Relaxed structures from a DFT study of these cases:
- an O vacancy near the interface of amorphous SiO2 on amorphous InGaZnO4
- an O vacancy with added H near the interface of amorphous SiO2 on amorphous InGaZnO4

They can include metastable forms and reference structures, such as a clean host or a free molecule. Learned potentials proposed many of the starting structures, and made any amorphous part.

A periodic cell (Ga20HIn20O149Si35Zn20, charge +2, net moment 1 μB), relaxed in r2SCAN:
245
Lattice="11 0 0 0 11 0 0 0 26.3236" pbc="T T T"
O 6.859 4.594 0.012
Si 9.28 10.153 0.112
O 7.587 10.033 0.189
O 4.606 10.332 0.299
O 6.685 1.954 0.403
O 9.728 0.613 0.497
O 1.529 7.522 0.515
Zn 8.801 2.216 0.642
O 4.609 3.825 0.573
Zn 0.462 5.832 0.574
Ga 6.245 0.224 0.727
O 2.076 2.604 0.732
O 1.909 10.479 0.791
In 5.403 5.854 0.934
O 9.572 6.045 1.063
O 6.73 7.465 1.173
O 9.966 9.092 1.168
Ga 0.828 8.874 1.84
Zn 2.969 3.98 1.948
In 8.702 7.601 2.018
In 1.742 1.122 2.169
O 9.033 3.29 2.223
O 1.029 4.858 2.265
Zn 4.46 9.583 2.428
O 6.041 10.956 2.503
O 4.281 5.532 2.687
O 2.485 8.58 2.811
Ga 10.618 3.784 2.945
O 0.606 10.436 3.127
O 3.393 0.059 3.219
O 5.992 3.023 3.183
O 10.787 7.62 3.162
O 3.145 2.669 3.397
O 0.482 2.243 3.49
Zn 7.833 2.647 3.552
Zn 3.513 7.132 3.62
Ga 5.521 4.663 3.816
O 8.104 8.63 3.786
In 4.944 1.352 3.889
Zn 0.707 6.066 3.903
Zn 7.323 10.411 3.894
O 7.001 5.789 4.033
O 4.957 8.428 3.972
Ga 2.146 9.983 4.115
O 8.512 0.934 4.263
O 10.198 4.744 4.571
Zn 6.571 7.587 4.628
In 10.592 0.724 4.668
O 2.344 6.285 4.939
In 9.9 8.321 4.928
Ga 2.45 2.354 5.076
O 6.006 0.051 5.232
O 1.753 0.669 5.352
O 4.736 4.773 5.483
O 7.262 3.3 5.612
In 8.24 5.206 5.639
O 2.624 9.112 5.653
O 4.204 2.092 5.843
Zn 4.868 9.461 5.753
O 10.789 9.932 5.804
O 1.774 3.683 6.219
Ga 3.068 5.056 6.23
O 0.174 7.125 6.23
O 10.074 1.967 6.335
Zn 10.762 3.791 6.285
O 8.558 7.279 6.273
In 7.873 1.343 6.352
Ga 1.92 7.626 6.487
O 6.007 7.975 6.597
Ga 5.573 3.577 6.686
O 8.193 10.361 6.977
In 1.869 10.568 7.186
O 9.416 4.942 7.434
O 3.125 6.495 7.411
O 4.171 10.22 7.446
Ga 4.426 1.034 7.452
Ga 7.541 8.667 7.465
O 6.056 1.893 7.579
Zn 9.991 9.99 7.588
O 6.531 5.013 7.653
Ga 10.05 6.806 7.691
O 3.916 3.969 7.9
Zn 5.252 6.676 7.898
O 2.702 1.307 8.104
O 1.653 8.681 8.222
Zn 10.306 1.774 8.35
O 8.409 2.323 8.422
O 0.254 0.087 8.496
Ga 2.35 3.041 8.458
O 9.266 8.342 8.531
Ga 7.9 4.14 8.675
O 0.537 3.309 8.772
O 0.397 6.233 8.917
O 6.792 9.185 9.112
Ga 6.672 1.578 9.368
In 2.353 6.999 9.434
In 4.758 9.613 9.441
O 4.436 7.577 9.5
O 4.974 0.716 9.642
Ga 10.787 4.711 9.709
Zn 4.759 4.079 9.767
Zn 0.981 9.626 9.949
O 6.555 3.389 9.959
O 8.96 4.867 10.085
O 3.107 2.96 10.258
In 8.461 9.729 10.255
O 7.691 0.644 10.58
O 3.533 5.514 10.609
O 2.895 10.041 10.682
O 6.52 6.368 10.797
O 10.39 10.2 10.894
In 3.272 1.043 10.987
O 1.441 7.918 11.185
O 0.588 4.847 11.391
Ga 4.83 6.632 11.389
H 7.073 8.006 11.361
O 9.812 2.303 11.49
Ga 7.955 5.572 11.524
Zn 2.437 4.181 11.569
Ga 10.641 0.708 11.92
In 7.787 2.324 11.883
O 7.581 8.683 11.87
O 1.364 1.397 12.048
O 5.752 2.055 12.236
O 4.695 8.332 12.194
Zn 10.594 3.672 12.62
In 0.489 6.674 12.568
O 7.631 4.243 12.719
In 2.711 8.973 12.676
O 3.708 0.709 13.118
O 4.688 5.479 13.12
Zn 8.529 7.606 13.204
O 9.73 10.782 13.422
Si 5.237 1.167 13.488
O 2.542 4.012 13.499
O 2.367 6.727 13.467
O 10.323 8.167 13.564
O 6.175 10.758 13.608
O 10.25 5.36 13.665
Ga 5.629 8.944 13.672
O 1.246 9.978 13.756
In 1.996 1.866 14.014
Si 3.254 5.446 13.951
O 8.268 1.978 14.134
O 10.92 2.515 14.137
In 6.031 3.978 14.058
Si 10.718 9.654 14.123
Zn 7.949 0.095 14.292
O 6.941 7.863 14.414
O 4.041 9.084 14.648
O 5.307 2.176 14.737
Si 9.567 2.427 15.031
Si 9.851 5.336 15.254
O 6.417 5.353 15.457
O 3.53 5.524 15.53
O 8.78 6.532 15.522
O 9.208 3.897 15.615
Si 7.156 6.727 15.642
O 10.284 9.77 15.701
O 2.234 1.947 15.974
O 0.192 5.559 16.109
O 9.871 1.363 16.21
Si 4.067 9.605 16.203
O 5.407 10.526 16.297
O 7.926 10.728 16.424
O 2.759 10.443 16.595
Si 9.572 10.848 16.681
O 4.505 3.636 17.026
O 6.716 7.419 17.024
Si 3.7 5.026 17.064
Si 2.511 0.951 17.188
O 4.279 8.402 17.238
Si 6.533 0.104 17.288
O 6.357 1.698 17.466
Si 0.674 5.431 17.648
O 2.205 4.898 17.687
Si 5.364 7.424 17.935
Si 5.008 2.459 17.999
O 4.609 6.005 17.984
O 3.821 1.361 18.069
O 1.262 0.919 18.203
O 9.968 10.645 18.209
O 0.583 6.931 18.259
O 10.675 4.452 18.467
O 6.548 10.406 18.735
Si 10.934 0.665 19.061
O 10.069 2.012 19.271
O 5.366 3.084 19.445
O 5.859 7.972 19.383
O 2.593 8.006 19.607
Si 1.123 7.333 19.721
Si 10.38 3.516 19.761
Si 5.906 9.516 19.934
O 4.351 9.864 20.243
O 3.143 4.08 20.431
O 0.309 0.017 20.473
O 0.157 8.39 20.473
O 1.236 5.978 20.581
O 0.694 3.437 20.695
Si 4.713 3.859 20.695
O 9.146 4.076 20.668
Si 3.331 8.762 20.841
O 5.34 5.341 20.91
Si 1.766 4.554 21.109
Si 0.622 9.696 21.333
O 6.689 9.76 21.312
O 4.055 7.622 21.745
O 2.197 9.542 21.686
O 4.919 2.994 22.039
Si 5.042 6.394 22.103
Si 8.817 3.977 22.252
O 7.51 3.073 22.514
O 6.473 7.012 22.486
O 1.928 4.725 22.7
O 10.848 9.81 22.726
Si 6.748 10.392 22.825
O 6.072 0.857 22.901
O 8.555 5.441 22.942
O 8.905 8.075 22.861
Si 6.092 2.458 23.006
O 10.133 3.431 23.015
O 8.339 10.637 23.083
Si 7.884 6.891 23.219
O 4.391 5.552 23.354
Si 9.441 9.512 23.414
Si 2.93 5.072 23.906
O 6.084 9.441 23.935
O 5.753 2.941 24.52
Si 10.541 3.459 24.585
O 2.393 6.364 24.744
O 0.709 2.365 24.816
O 2.956 3.711 24.8
O 7.635 6.918 24.838
O 9.677 9.504 25.007
O 2.817 9.124 25.107
O 2.969 0.958 25.195
O 10.891 4.949 25.187
Si 2.207 2.408 25.439
O 9.111 3.201 25.352
In 8.712 5.292 25.709
Si 2.751 7.605 25.726
In 6.28 8.428 25.663
Si 3.055 10.505 25.955
Si 5.913 3.271 26.091
O 4.314 7.351 26.231

A periodic cell (Ga20HIn20O149Si35Zn20, charge +3), relaxed in r2SCAN:
245
Lattice="11 0 0 0 11 0 0 0 26.3236" pbc="T T T"
O 6.9 4.602 0.014
Si 9.337 10.125 0.09
O 7.642 10.04 0.195
O 4.676 10.327 0.241
O 9.831 0.583 0.437
O 6.751 1.962 0.435
Zn 8.892 2.164 0.435
Zn 0.5 5.858 0.494
O 1.584 7.527 0.503
O 4.672 3.798 0.611
Ga 6.283 0.218 0.707
O 2.114 2.557 0.701
O 1.993 10.439 0.778
In 5.451 5.861 0.954
O 9.608 6.059 1.011
O 6.724 7.509 1.166
O 10.028 9.088 1.156
Ga 0.914 8.839 1.825
Zn 3.025 3.944 1.899
In 8.71 7.62 1.927
O 9.148 3.298 1.999
In 1.811 1.069 2.134
O 1.13 4.841 2.15
Zn 4.537 9.549 2.493
O 6.062 10.973 2.494
O 4.318 5.518 2.698
Ga 10.735 3.736 2.764
O 2.634 8.568 2.806
O 10.927 7.586 3.089
O 0.669 10.375 3.119
O 3.453 0.051 3.246
Zn 7.926 2.49 3.151
O 0.505 2.182 3.373
O 3.217 2.667 3.392
O 6.14 3.003 3.409
Zn 3.651 7.138 3.682
O 8.189 8.676 3.683
Ga 5.535 4.669 3.843
Zn 0.863 6.036 3.787
Zn 7.376 10.404 3.838
In 4.985 1.342 3.93
O 7.004 5.803 3.887
O 5.099 8.426 4.09
Ga 2.205 9.961 4.104
O 8.532 0.981 4.194
O 10.35 4.672 4.395
In 10.615 0.736 4.631
Zn 6.779 7.592 4.751
In 9.995 8.314 4.806
O 2.407 6.3 4.943
Ga 2.512 2.338 5.071
O 6.134 0.079 5.246
In 8.462 5.164 5.228
O 1.736 0.682 5.333
O 4.756 4.772 5.516
O 2.634 9.139 5.672
Zn 4.96 9.481 5.806
O 10.692 9.963 5.776
O 4.218 2.049 5.869
O 8.597 7.156 5.934
O 7.376 3.513 6.05
O 1.776 3.686 6.132
Zn 10.825 3.731 6.186
O 0.217 7.162 6.187
In 7.804 1.368 6.289
O 10.031 1.964 6.308
Ga 3.067 5.056 6.257
Ga 1.955 7.635 6.484
O 6.089 8.006 6.728
Ga 5.54 3.649 6.798
O 9.491 4.95 7.196
O 8.11 10.507 7.213
In 1.853 10.581 7.166
O 3.133 6.513 7.437
Ga 4.421 1.058 7.544
O 4.228 10.23 7.471
O 6.022 1.962 7.641
Ga 10.021 6.799 7.554
Zn 9.946 9.99 7.562
Ga 7.45 8.828 7.657
O 3.781 3.959 7.889
O 6.32 5.012 7.964
Zn 5.25 6.727 8.007
O 2.666 1.292 8.112
Ga 8.028 4.143 8.133
O 1.655 8.71 8.23
Zn 10.258 1.75 8.33
O 9.17 8.289 8.367
O 0.225 0.077 8.47
O 8.371 2.318 8.465
Ga 2.265 3.003 8.509
O 0.462 3.313 8.768
O 0.311 6.254 8.884
Ga 6.723 1.631 9.413
In 2.278 7.013 9.435
O 6.763 9.144 9.35
In 4.723 9.655 9.512
O 4.976 0.762 9.642
O 4.373 7.621 9.578
Zn 4.639 4.147 9.706
Ga 10.68 4.736 9.679
O 8.821 4.818 9.791
Zn 1.001 9.7 9.933
O 6.378 3.378 10.139
O 3.04 2.977 10.28
In 8.486 9.636 10.413
O 7.662 0.565 10.627
O 3.426 5.547 10.632
O 2.889 10.125 10.729
Ga 7.351 4.782 10.937
O 6.452 6.319 10.926
O 10.415 10.239 10.911
In 3.367 1.111 11.09
O 1.414 7.979 11.197
H 7.5 7.432 11.34
O 0.436 4.88 11.389
Ga 4.746 6.684 11.4
O 9.732 2.283 11.547
Zn 2.296 4.189 11.566
O 8.234 8.01 11.715
Ga 10.665 0.742 11.936
O 1.366 1.471 12.063
In 7.753 2.041 12.107
O 5.659 1.879 12.241
O 4.657 8.369 12.264
Zn 10.359 3.76 12.63
O 7.61 4.11 12.628
In 0.464 6.717 12.557
In 2.658 9.068 12.689
O 4.637 5.463 13.121
O 3.642 0.638 13.238
O 9.658 10.772 13.435
O 2.466 4.027 13.499
O 2.331 6.736 13.464
Zn 8.618 7.613 13.531
Si 5.174 1.103 13.575
O 10.068 5.497 13.633
O 10.428 8.203 13.698
O 6.144 10.699 13.694
Ga 5.491 8.921 13.812
O 1.219 10.138 13.769
In 1.907 1.898 14.046
In 5.998 3.992 14.018
Si 3.203 5.446 13.952
O 10.824 2.59 14.149
Si 10.719 9.731 14.175
O 8.196 1.928 14.254
Zn 7.913 0.024 14.44
O 6.87 7.883 14.45
O 5.302 2.192 14.746
O 3.924 9.073 14.754
Si 9.508 2.466 15.088
Si 9.782 5.389 15.251
O 6.4 5.338 15.441
O 3.502 5.53 15.528
O 8.711 6.606 15.527
O 9.117 3.958 15.6
Si 7.067 6.734 15.677
O 10.286 9.869 15.751
O 2.194 1.987 15.997
O 0.132 5.598 16.085
O 9.83 1.438 16.29
Si 3.992 9.631 16.298
O 5.364 10.524 16.34
O 7.908 10.735 16.485
O 2.697 10.487 16.672
Si 9.556 10.912 16.753
O 4.488 3.653 17.032
Si 3.654 5.025 17.063
O 6.623 7.413 17.052
Si 2.464 1.012 17.232
Si 6.493 0.109 17.333
O 4.215 8.44 17.336
O 6.325 1.701 17.485
Si 0.635 5.451 17.628
O 2.149 4.876 17.653
Si 4.987 2.484 18.018
O 4.531 6.014 18.006
Si 5.29 7.428 17.996
O 3.786 1.403 18.099
O 1.213 1.012 18.239
O 0.594 6.946 18.252
O 9.948 10.688 18.274
O 10.617 4.482 18.431
O 6.529 10.4 18.766
Si 10.906 0.724 19.12
O 10.013 2.054 19.315
O 5.834 7.964 19.428
O 5.368 3.108 19.456
O 2.602 8.021 19.624
Si 1.126 7.358 19.719
Si 10.348 3.57 19.75
Si 5.901 9.512 19.974
O 4.355 9.877 20.289
O 3.143 4.101 20.431
O 0.16 8.434 20.444
O 0.313 0.069 20.515
O 0.687 3.482 20.645
O 1.233 6.011 20.595
Si 4.713 3.882 20.704
O 9.128 4.164 20.651
O 5.338 5.366 20.905
Si 3.326 8.774 20.87
Si 1.763 4.578 21.1
Si 0.622 9.72 21.337
O 6.716 9.758 21.327
O 2.191 9.558 21.702
O 4.042 7.631 21.776
O 4.93 3.023 22.053
Si 5.04 6.406 22.109
Si 8.822 4.008 22.235
O 7.531 3.081 22.494
O 6.469 7.023 22.492
O 1.933 4.711 22.698
O 10.849 9.809 22.729
O 8.9 8.076 22.829
Si 6.762 10.407 22.831
O 6.088 0.873 22.882
O 10.179 3.467 22.932
Si 6.115 2.471 22.999
O 8.548 5.444 22.983
O 8.349 10.643 23.115
Si 7.879 6.906 23.222
O 4.402 5.546 23.353
Si 9.444 9.499 23.407
Si 2.945 5.056 23.898
O 6.078 9.466 23.936
O 5.805 2.929 24.532
Si 10.583 3.481 24.5
O 2.403 6.343 24.745
O 0.736 2.378 24.769
O 2.995 3.697 24.796
O 7.643 6.947 24.842
O 9.691 9.44 24.995
O 10.915 4.958 25.137
O 2.875 9.103 25.073
O 2.988 0.933 25.154
O 9.123 3.22 25.218
Si 2.232 2.385 25.404
In 8.74 5.297 25.656
Si 2.796 7.591 25.704
In 6.269 8.448 25.652
Si 3.116 10.485 25.916
Si 5.966 3.272 26.098
O 4.352 7.32 26.207

A periodic cell (Ga20HIn20O149Si35Zn20, net moment 1 μB), relaxed in r2SCAN:
245
Lattice="11 0 0 0 11 0 0 0 26.3236" pbc="T T T"
O 6.87 4.563 0.007
Si 9.315 10.098 0.103
O 4.732 10.314 0.087
O 7.623 9.994 0.167
O 9.767 0.571 0.428
O 6.722 1.913 0.413
O 1.552 7.495 0.51
Zn 8.84 2.165 0.62
O 4.631 3.768 0.578
Zn 0.464 5.804 0.577
Ga 6.276 0.177 0.726
O 2.139 2.535 0.724
O 2.071 10.449 0.808
In 5.404 5.824 0.942
O 9.567 6.038 1.017
O 6.675 7.477 1.15
O 10 9.057 1.172
In 8.659 7.581 1.947
Ga 0.911 8.761 1.892
Zn 3 3.911 1.971
In 1.877 1.039 2.192
O 9.049 3.265 2.184
O 1.072 4.774 2.2
O 6.058 10.829 2.493
O 4.295 5.447 2.686
Zn 4.606 9.425 2.661
O 2.682 8.495 2.826
Ga 10.687 3.664 2.869
O 10.944 7.522 3.099
O 0.715 10.292 3.145
O 6.01 2.907 3.169
O 0.46 2.075 3.348
O 3.501 10.971 3.307
O 3.147 2.578 3.435
Zn 7.864 2.539 3.492
Zn 3.658 7.04 3.732
O 8.169 8.588 3.708
Ga 5.564 4.572 3.791
O 7.025 5.697 3.926
Zn 0.811 5.956 3.89
Zn 7.405 10.335 3.859
In 5.024 1.264 3.987
Ga 2.241 9.884 4.14
O 8.559 0.87 4.242
O 5.121 8.28 4.218
O 10.359 4.592 4.507
In 10.641 0.65 4.659
In 9.977 8.226 4.824
Zn 6.826 7.469 4.856
O 2.414 6.198 4.955
Ga 2.536 2.265 5.156
O 6.163 10.959 5.275
O 1.749 0.608 5.391
In 8.403 5.002 5.398
O 4.774 4.647 5.459
O 7.302 3.205 5.59
O 2.645 9.069 5.706
O 10.561 9.898 5.811
O 4.24 1.95 5.91
O 8.614 7.015 5.919
Zn 5.022 9.395 5.911
O 0.222 7.055 6.152
O 10.118 1.905 6.319
O 1.852 3.615 6.269
Zn 10.859 3.703 6.306
Ga 3.148 5.009 6.276
In 7.923 1.262 6.355
Ga 1.94 7.569 6.511
Ga 5.647 3.552 6.723
O 6.178 7.989 6.867
In 1.965 10.541 7.245
O 9.452 4.815 7.339
O 3.164 6.47 7.426
Ga 10.004 6.678 7.525
O 4.236 10.185 7.543
O 8.101 10.532 7.547
Ga 4.491 1.009 7.626
O 6.121 1.877 7.592
O 6.553 4.956 7.686
Zn 9.988 9.895 7.671
O 3.995 3.974 7.921
Ga 7.497 8.793 7.874
Zn 5.329 6.613 8.044
O 2.747 1.308 8.233
O 1.619 8.653 8.207
Zn 10.384 1.726 8.337
O 9.212 8.162 8.347
O 8.495 2.268 8.437
O 0.31 0.033 8.48
Ga 2.424 3.084 8.506
Ga 7.97 4.089 8.605
O 0.587 3.288 8.822
O 0.369 6.199 8.812
Ga 6.824 1.517 9.345
In 2.276 7.003 9.421
O 4.378 7.609 9.497
O 6.823 9.024 9.6
In 4.757 9.611 9.647
O 5.056 0.716 9.661
Ga 10.771 4.721 9.687
Zn 4.92 4.209 9.852
O 6.676 3.303 9.955
O 8.926 4.959 9.988
Zn 0.949 9.66 9.977
O 3.231 3.079 10.284
O 6.134 5.861 10.562
O 3.339 5.647 10.675
O 2.878 10.128 10.728
O 7.624 0.734 10.814
In 8.323 9.802 10.765
O 10.32 10.33 10.838
In 3.241 1.14 10.952
O 1.407 8.024 11.169
Ga 7.782 5.685 11.306
Ga 4.724 6.726 11.335
O 9.767 2.481 11.411
O 0.526 4.957 11.377
Zn 2.365 4.225 11.56
Ga 10.634 0.895 11.803
In 7.726 2.588 11.828
H 8.504 7.025 11.843
O 1.335 1.588 11.956
O 4.777 8.464 12.063
O 5.698 2.429 12.384
Zn 10.495 3.821 12.605
In 0.473 6.786 12.55
O 7.659 4.508 12.702
In 2.767 9.024 12.704
O 7.625 9.374 12.713
O 3.623 0.984 13.08
O 4.627 5.638 13.13
O 9.945 0.022 13.367
O 2.46 4.162 13.503
O 2.327 6.878 13.51
Zn 8.493 7.807 13.524
O 10.35 8.326 13.507
Ga 5.792 9.133 13.515
O 5.994 0.047 13.645
Si 5.124 1.434 13.56
O 10.209 5.507 13.649
Zn 7.957 0.115 13.687
O 1.345 10.062 13.783
In 1.932 2.02 13.982
O 8.228 2.014 14.02
In 5.968 4.114 13.964
Si 3.203 5.573 13.959
O 10.869 2.658 14.11
Si 10.796 9.803 14.072
O 6.703 7.725 14.42
O 4.121 9.191 14.518
O 5.106 2.415 14.822
Si 9.49 2.473 14.957
Si 9.765 5.392 15.212
O 9.109 3.953 15.531
O 3.473 5.598 15.546
O 8.678 6.593 15.458
O 6.38 5.257 15.561
O 10.258 9.871 15.62
Si 7.024 6.686 15.655
O 2.14 2.005 15.96
O 0.072 5.61 16.121
Si 4.079 9.667 16.084
O 9.793 1.442 16.162
O 5.394 10.582 16.289
O 2.76 10.495 16.488
O 7.902 10.728 16.497
Si 9.515 10.914 16.616
Si 2.501 0.983 17.125
O 4.435 3.712 17.105
Si 3.618 5.081 17.074
O 6.66 7.374 17.064
O 4.238 8.434 17.106
Si 6.523 0.162 17.265
O 6.348 1.764 17.423
Si 0.59 5.459 17.639
O 2.111 4.911 17.665
Si 5.271 7.479 17.901
O 3.818 1.378 18.004
Si 4.992 2.489 17.971
O 4.468 6.09 18.02
O 10 10.677 18.127
O 1.298 0.923 18.201
O 0.545 6.956 18.266
O 10.596 4.489 18.476
O 6.459 10.514 18.747
Si 10.947 0.663 19.011
O 10.081 2.012 19.249
O 5.748 8.058 19.344
O 5.364 3.041 19.454
O 2.573 8.069 19.591
Si 10.347 3.517 19.749
Si 1.125 7.348 19.712
Si 5.851 9.588 19.918
O 4.312 9.931 20.315
O 3.127 4.012 20.423
O 0.294 10.995 20.429
O 0.138 8.366 20.489
O 1.301 5.989 20.557
O 0.664 3.465 20.677
Si 4.704 3.827 20.686
O 9.112 4.048 20.673
O 5.291 5.33 20.878
Si 3.309 8.787 20.854
Si 1.768 4.546 21.088
Si 0.592 9.693 21.32
O 6.694 9.772 21.273
O 4.036 7.622 21.726
O 2.159 9.533 21.709
O 4.928 2.992 22.05
Si 5.02 6.386 22.074
Si 8.81 3.949 22.263
O 6.469 6.972 22.431
O 7.516 3.029 22.529
O 1.925 4.705 22.681
O 10.805 9.822 22.701
O 8.89 8.043 22.843
Si 6.732 10.362 22.8
O 6.053 0.828 22.895
Si 6.09 2.427 23.015
O 10.141 3.413 23.005
O 8.537 5.412 22.956
O 8.315 10.606 23.104
Si 7.855 6.871 23.214
O 4.377 5.549 23.332
Si 9.421 9.478 23.413
Si 2.92 5.06 23.893
O 6.069 9.363 23.858
O 5.766 2.897 24.533
Si 10.556 3.443 24.577
O 2.365 6.357 24.709
O 0.729 2.357 24.813
O 2.963 3.702 24.789
O 7.591 6.902 24.824
O 9.696 9.432 24.994
O 2.981 0.933 25.133
O 2.83 9.097 25.077
O 10.897 4.936 25.165
O 9.125 3.176 25.336
Si 2.234 2.379 25.432
In 8.706 5.271 25.674
Si 2.754 7.583 25.703
In 6.205 8.449 25.652
Si 3.138 10.485 25.905
Si 5.938 3.228 26.107
O 4.309 7.291 26.184

A periodic cell (Ga20HIn20O149Si35Zn20, charge +3), relaxed in r2SCAN:
245
Lattice="11 0 0 0 11 0 0 0 26.3236" pbc="T T T"
O 6.871 4.605 0.005
Si 9.299 10.157 0.108
O 7.605 10.049 0.198
O 4.614 10.34 0.301
O 6.702 1.968 0.403
O 9.765 0.614 0.488
Zn 0.482 5.853 0.518
O 1.55 7.536 0.51
Zn 8.823 2.206 0.557
O 4.627 3.83 0.581
Ga 6.252 0.235 0.712
O 2.084 2.592 0.718
O 1.923 10.467 0.784
In 5.424 5.868 0.932
O 9.595 6.051 1.041
O 6.733 7.489 1.177
O 9.987 9.102 1.168
Ga 0.857 8.878 1.824
Zn 2.995 3.975 1.916
In 8.713 7.61 1.981
In 1.75 1.113 2.147
O 9.076 3.309 2.13
O 1.079 4.868 2.205
Zn 4.466 9.598 2.419
O 6.045 10.986 2.495
O 4.299 5.549 2.684
Ga 10.669 3.785 2.846
O 2.529 8.592 2.808
O 10.833 7.622 3.136
O 0.625 10.431 3.128
O 3.406 0.083 3.223
O 6.044 3.036 3.231
O 0.491 2.244 3.447
Zn 7.874 2.589 3.393
O 3.182 2.701 3.403
Zn 3.569 7.155 3.627
Ga 5.526 4.681 3.813
Zn 0.788 6.078 3.829
O 8.135 8.648 3.755
Zn 7.346 10.414 3.842
In 4.96 1.37 3.889
O 6.999 5.829 3.953
O 4.994 8.475 4
Ga 2.168 9.992 4.107
O 8.53 0.952 4.217
O 10.265 4.742 4.477
In 10.607 0.743 4.65
Zn 6.614 7.616 4.643
O 2.378 6.302 4.936
In 9.941 8.341 4.885
Ga 2.493 2.363 5.077
O 6.077 0.098 5.228
O 1.751 0.699 5.35
In 8.36 5.228 5.412
O 4.751 4.794 5.485
O 7.307 3.381 5.713
O 2.638 9.146 5.659
Zn 4.914 9.506 5.763
O 10.77 9.96 5.796
O 4.229 2.093 5.859
O 1.778 3.687 6.208
Zn 10.794 3.758 6.189
Ga 3.079 5.069 6.241
O 0.205 7.148 6.204
O 8.582 7.266 6.191
In 7.813 1.336 6.291
O 10.039 1.973 6.324
Ga 1.948 7.643 6.468
O 6.033 8.001 6.618
Ga 5.595 3.62 6.692
O 8.16 10.405 7.044
In 1.882 10.59 7.176
O 9.453 4.947 7.277
O 3.14 6.524 7.418
Ga 4.446 1.076 7.51
Ga 7.548 8.69 7.492
O 4.212 10.252 7.45
O 6.061 1.964 7.622
Ga 10.062 6.824 7.631
Zn 9.978 10.028 7.572
O 6.464 5.029 7.748
O 3.849 3.987 7.877
Zn 5.252 6.719 7.919
O 2.701 1.315 8.123
O 1.66 8.701 8.219
Zn 10.29 1.773 8.328
Ga 8.037 4.169 8.344
Ga 2.291 3.045 8.44
O 0.258 0.102 8.483
O 8.39 2.334 8.455
O 9.268 8.344 8.472
O 0.49 3.318 8.785
O 0.356 6.242 8.914
O 6.808 9.102 9.183
Ga 6.736 1.632 9.414
In 2.325 7.025 9.432
In 4.793 9.636 9.441
O 4.425 7.598 9.543
O 5.013 0.754 9.624
Zn 4.647 4.138 9.7
Ga 10.738 4.727 9.72
O 8.879 4.836 9.921
Zn 1 9.669 9.917
O 6.448 3.462 10.033
O 3.062 2.987 10.248
In 8.507 9.583 10.307
O 7.706 0.543 10.58
O 3.457 5.546 10.63
O 2.916 10.088 10.66
O 6.482 6.316 10.944
O 10.423 10.201 10.901
In 3.322 1.085 10.98
Ga 7.376 4.787 11.041
O 1.45 7.97 11.206
O 0.498 4.863 11.416
Ga 4.768 6.676 11.396
H 7.479 7.461 11.369
O 9.774 2.267 11.54
Zn 2.353 4.176 11.573
O 8.182 8.078 11.739
Ga 10.684 0.703 11.91
O 1.382 1.44 12.031
In 7.823 1.978 12.123
O 5.739 1.879 12.198
O 4.677 8.356 12.249
Zn 10.43 3.729 12.639
In 0.509 6.706 12.576
O 7.627 4.05 12.676
In 2.693 9.102 12.656
O 3.681 0.6 13.125
O 4.67 5.428 13.12
O 9.681 10.76 13.432
Si 5.203 1.076 13.496
O 2.505 3.988 13.502
O 2.371 6.704 13.464
Zn 8.638 7.653 13.531
O 10.105 5.474 13.625
O 10.46 8.197 13.7
O 6.175 10.679 13.657
Ga 5.515 8.905 13.795
O 1.246 10.145 13.764
In 1.945 1.843 14.016
In 6.005 3.948 14.047
Si 3.235 5.415 13.952
O 10.856 2.549 14.149
Si 10.746 9.729 14.173
O 8.221 1.893 14.269
O 6.883 7.867 14.455
Zn 7.926 10.992 14.452
O 5.275 2.139 14.697
O 3.946 9.079 14.732
Si 9.539 2.441 15.09
Si 9.804 5.37 15.238
O 6.424 5.312 15.445
O 3.529 5.513 15.529
O 8.732 6.587 15.506
O 9.144 3.937 15.585
Si 7.09 6.71 15.673
O 10.309 9.862 15.749
O 2.223 1.937 15.967
O 0.145 5.578 16.087
O 9.853 1.426 16.304
Si 4.019 9.608 16.286
O 5.391 10.498 16.337
O 7.929 10.72 16.494
O 2.72 10.451 16.68
Si 9.579 10.899 16.76
O 4.495 3.631 17.017
Si 3.67 5.01 17.064
O 6.657 7.38 17.058
Si 2.482 0.981 17.22
Si 6.508 0.095 17.336
O 4.242 8.399 17.304
O 6.334 1.689 17.478
Si 0.645 5.44 17.631
O 2.163 4.873 17.652
Si 4.994 2.469 18.013
O 4.557 5.987 18.011
Si 5.315 7.404 17.991
O 3.798 1.383 18.091
O 1.227 1 18.222
O 0.589 6.94 18.244
O 9.969 10.672 18.28
O 10.634 4.469 18.445
O 6.535 10.396 18.774
Si 10.929 0.714 19.118
O 10.034 2.041 19.317
O 5.361 3.107 19.447
O 5.843 7.957 19.422
O 2.593 8.011 19.617
Si 1.114 7.355 19.713
Si 10.359 3.557 19.764
Si 5.896 9.503 19.975
O 4.345 9.862 20.275
O 3.142 4.124 20.423
O 0.152 8.434 20.441
O 0.345 0.064 20.513
O 1.21 6.007 20.586
O 0.691 3.473 20.669
Si 4.708 3.881 20.698
O 9.134 4.14 20.665
O 5.353 5.354 20.919
Si 3.322 8.757 20.864
Si 1.76 4.586 21.103
Si 0.623 9.713 21.341
O 6.692 9.749 21.34
O 2.189 9.532 21.71
O 4.044 7.616 21.764
O 4.905 3.007 22.039
Si 5.044 6.398 22.117
Si 8.809 4 22.247
O 7.504 3.09 22.497
O 6.467 7.027 22.506
O 1.93 4.738 22.697
O 10.84 9.816 22.727
Si 6.745 10.408 22.841
O 6.071 0.873 22.888
O 8.9 8.084 22.855
Si 6.089 2.473 22.996
O 10.142 3.445 22.976
O 8.547 5.447 22.975
O 8.334 10.649 23.107
Si 7.881 6.906 23.23
O 4.398 5.548 23.364
Si 9.437 9.517 23.417
Si 2.933 5.07 23.904
O 6.067 9.475 23.958
O 5.76 2.948 24.517
Si 10.551 3.468 24.545
O 0.71 2.369 24.795
O 2.962 3.707 24.795
O 2.399 6.358 24.754
O 7.644 6.942 24.85
O 9.682 9.495 25.008
O 2.836 9.123 25.092
O 2.969 0.952 25.18
O 10.899 4.953 25.158
O 9.11 3.213 25.295
Si 2.208 2.402 25.422
In 8.724 5.297 25.686
Si 2.77 7.609 25.718
In 6.285 8.443 25.665
Si 3.066 10.502 25.941
Si 5.925 3.283 26.084
O 4.33 7.356 26.226
